Relaxed structures from a DFT study of the gas-phase ligand exchange MoH2Cp2 + Al(CH3)3 → MoH2(CH3)Cp + Al(CH3)2Cp

They can include metastable forms and fragments. Learned potentials proposed many of the starting structures.

A free molecule (6 C, 10 H and 1 Mo atoms, singlet), relaxed in ωB97X-D3(BJ):
17
pbc="F F F"
Mo 0.15 0.449 0.293
C 0.612 2.316 1.086
H 1 2.469 2.102
H -0.345 2.871 0.973
H 1.344 2.721 0.352
C -0.637 -0.244 -1.624
H -0.894 0.418 -2.451
C 0.626 -0.903 -1.412
H 1.529 -0.773 -2.006
C 0.487 -1.789 -0.304
H 1.273 -2.418 0.109
C -0.827 -1.676 0.195
H -1.228 -2.203 1.058
C -1.527 -0.717 -0.595
H -2.566 -0.421 -0.454
H -0.573 0.043 1.744
H 1.576 -0.143 0.933

A free molecule (6 C, 10 H and 1 Mo atoms, triplet), relaxed in ωB97X-D3(BJ):
17
pbc="F F F"
Mo 0.241 0.004 -0.769
C 2.153 -0.8 -0.796
H 2.478 -1.52 -0.028
H 3.014 -0.242 -1.192
H 1.728 -1.398 -1.664
C -1.245 -0.886 0.93
H -1.495 -1.944 1.004
C -1.959 0.087 0.175
H -2.854 -0.096 -0.418
C -1.307 1.34 0.332
H -1.605 2.284 -0.121
C -0.172 1.136 1.171
H 0.538 1.903 1.479
C -0.142 -0.244 1.547
H 0.601 -0.714 2.19
H 0.785 1.316 -1.711
H -0.759 -0.227 -2.129

The reactants' complex (1 Al, 13 C, 21 H and 1 Mo atoms, singlet), relaxed in ωB97X-D3(BJ):
36
pbc="F F F"
Mo 0.099 1.072 0.228
C 1.04 1.655 2.216
H 2.053 2.043 2.308
C -0.155 2.416 1.994
H -0.208 3.498 1.903
C -1.272 1.52 1.969
H -2.322 1.783 1.859
C -0.755 0.209 2.188
H -1.338 -0.709 2.217
C 0.654 0.294 2.345
H 1.32 -0.55 2.505
C 1.097 1.146 -1.869
H 1.823 0.408 -2.201
C -0.31 1.047 -2.04
H -0.83 0.226 -2.53
C -0.925 2.19 -1.448
H -1.988 2.422 -1.459
C 0.129 2.995 -0.909
H 0.005 3.961 -0.424
C 1.381 2.342 -1.16
H 2.372 2.706 -0.893
H 1.223 -0.164 0.096
H -0.978 -0.16 -0.127
Al -0.139 -1.907 -0.399
C 0.977 -2.165 -2.017
H 2.043 -1.924 -1.857
H 0.645 -1.635 -2.927
H 0.938 -3.242 -2.265
C -2.065 -2.303 -0.706
H -2.497 -1.738 -1.552
H -2.698 -2.096 0.175
H -2.192 -3.376 -0.944
C 0.601 -2.817 1.199
H 1.668 -2.591 1.376
H 0.06 -2.653 2.146
H 0.544 -3.904 1.003

An intermediate (1 Al, 13 C, 21 H and 1 Mo atoms, singlet), relaxed in ωB97X-D3(BJ):
36
pbc="F F F"
Mo 1.088 0.375 -0.004
C 2.032 2.28 -0.475
H 1.449 3.133 -0.816
C 2.379 1.983 0.889
H 2.085 2.551 1.771
C 3.182 0.817 0.887
H 3.616 0.34 1.763
C 3.324 0.371 -0.458
H 3.899 -0.495 -0.779
C 2.63 1.277 -1.313
H 2.591 1.228 -2.4
C -0.596 0.812 1.666
H 0.049 0.765 2.541
C -0.885 1.976 0.913
H -0.307 2.9 0.929
C -2.153 1.823 0.29
H -2.625 2.548 -0.377
C -2.672 0.581 0.644
H -3.624 0.165 0.309
C -1.699 -0.115 1.432
H -1.924 -0.945 2.112
H 1.548 -0.502 1.319
H 1.68 -1.018 -0.672
Al -1.188 -1.448 -0.22
C -2.79 -2.189 -1.088
H -3.384 -1.464 -1.667
H -2.507 -3.007 -1.774
H -3.463 -2.637 -0.334
C -0.045 -2.861 0.54
H 0.696 -2.551 1.289
H -0.719 -3.598 1.017
H 0.499 -3.393 -0.26
C -0.473 -0.08 -1.637
H -0.218 -0.739 -2.48
H 0.053 0.882 -1.817
H -1.527 0.234 -1.739
